Relaxed structures: I-42d AgInSe2(110) on F-43m InAs(110)

1 cell of AgInSe2(110) on 2 of InAs(110), with [1-1-1] along [1-1-2]; the film is strained by +3.4% and −0.7% in the plane and −1.8% along its normal. The learned potential PET-MAD placed the film on the substrate, for up to three pairs of terminations. DFT then relaxed up to 6 Å on each side of the interface, with the rest of the substrate held and the rest of the film rigid, and the same atoms of each slab alone.

The interface (11 Ag, 22 As, 33 In and 22 Se atoms), relaxed in r2SCAN+rVV10:
88
Lattice="4.3047 6.0877 0 -4.3047 6.0877 0 0 0 60.48" pbc="T T F"
As -2.147 7.81 7.44
As 2.158 7.81 7.44
In 0.003 0.433 8.172
In 0.003 6.521 8.172
In -2.143 3.034 9.751
In -2.143 9.122 9.751
As 0.009 4.554 9.873
As 0.009 10.642 9.873
In 0.003 0.021 12.026
In 0.003 6.109 12.026
As -2.148 7.641 11.967
As 2.156 7.641 11.967
In -2.152 3.044 14.143
In 2.152 3.044 14.143
As 0 4.566 14.143
As 0 10.653 14.143
In 0 0 16.295
In 0 6.088 16.295
As -2.152 7.61 16.295
As 2.152 7.61 16.295
In -2.152 3.044 18.447
In 2.152 3.044 18.447
As 0 4.566 18.447
As 0 10.653 18.447
In 0 0 20.6
In 0 6.088 20.6
As -2.152 7.61 20.6
As 2.152 7.61 20.6
In -2.152 3.044 22.752
In 2.152 3.044 22.752
As 0 4.566 22.752
As 0 10.653 22.752
In -0.007 6.087 24.894
As -2.155 7.61 24.888
As 2.149 7.61 24.901
In 0.001 12.17 24.903
In -2.151 3.068 27.028
As 0.018 4.559 27.034
In -2.161 9.077 27.07
As -0.024 10.644 27.057
In 0.078 0.118 29.099
In -0.099 6.147 29.117
As 2.13 7.607 29.175
As -2.145 7.732 29.288
In -2.057 3.134 31.226
Ag 2.088 3.196 31.29
Se -0.032 4.742 31.34
Se 0.036 10.761 31.343
In 0.017 0.209 33.441
Se 2.184 7.782 33.408
Ag 0.016 6.272 33.477
Se -2.153 7.784 33.485
Se -0.017 10.824 35.525
Ag -2.156 3.217 35.565
In 2.159 3.22 35.584
Se 0.028 4.719 35.605
Ag 0.018 0.172 37.703
In 0.022 6.257 37.698
Se -2.11 7.763 37.677
Se 2.151 7.768 37.713
In -2.127 3.211 39.826
Ag 2.172 3.22 39.821
Se 0 4.724 39.81
Se 0.045 10.806 39.848
Se 2.195 7.763 41.935
In 0.022 0.169 41.956
Ag 0.018 6.259 41.96
Se -2.153 7.768 41.971
Ag -2.133 3.22 44.078
In 2.177 3.211 44.084
Se 0.045 4.719 44.105
Se 0 10.812 44.067
Ag 0.018 0.172 46.218
In 0.022 6.257 46.213
Se -2.11 7.763 46.193
Se 2.151 7.768 46.229
In -2.152 3.189 48.346
Se -0.004 4.697 48.328
Ag 2.197 3.218 48.353
Se 0.064 10.83 48.355
In 0.119 0.249 50.445
Se 2.162 7.649 50.387
Se -1.961 7.687 50.463
Ag 0.097 5.844 50.72
Ag -1.894 3.657 51.909
In 2.11 3.71 51.926
Se 0.059 10.89 52.526
Se 0.133 4.716 53.062

The strained slab of I-42d AgInSe2(110) alone (11 Ag, 11 In and 22 Se atoms), relaxed in r2SCAN+rVV10:
44
Lattice="4.3047 6.0877 0 -4.3047 6.0877 0 0 0 35.84" pbc="T T F"
Se -0.07 4.697 6.811
Se 0.001 10.867 7.355
In -2.05 3.674 7.931
Ag 1.956 3.652 7.964
Ag -0.031 5.817 9.141
In -0.042 0.226 9.43
Se 2.032 7.662 9.405
Se -2.1 7.649 9.489
Ag -2.135 3.202 11.499
In 2.213 3.183 11.531
Se 0.069 4.693 11.55
Se 0.001 10.823 11.524
Se -2.103 7.755 13.641
Ag 0.024 0.163 13.666
In 0.029 6.248 13.662
Se 2.158 7.76 13.677
In -2.121 3.203 15.79
Ag 2.179 3.212 15.784
Se 0.007 4.715 15.773
Se 0.052 10.798 15.812
In 0.029 0.161 17.919
Ag 0.024 6.251 17.924
Se -2.146 7.76 17.935
Se 2.202 7.755 17.899
Ag -2.126 3.212 20.042
In 2.184 3.203 20.047
Se 0.007 10.803 20.031
Se 0.052 4.71 20.069
Ag 0.024 0.163 22.182
In 0.029 6.248 22.177
Se -2.103 7.755 22.156
Se 2.158 7.76 22.192
In -2.145 3.18 24.31
Ag 2.203 3.21 24.317
Se 0.002 4.689 24.292
Se 0.071 10.821 24.319
In 0.125 0.24 26.409
Se 2.169 7.64 26.351
Se -1.954 7.678 26.427
Ag 0.103 5.836 26.684
Ag -1.887 3.648 27.872
In 2.117 3.702 27.89
Se 0.066 10.882 28.49
Se 0.139 4.707 29.026
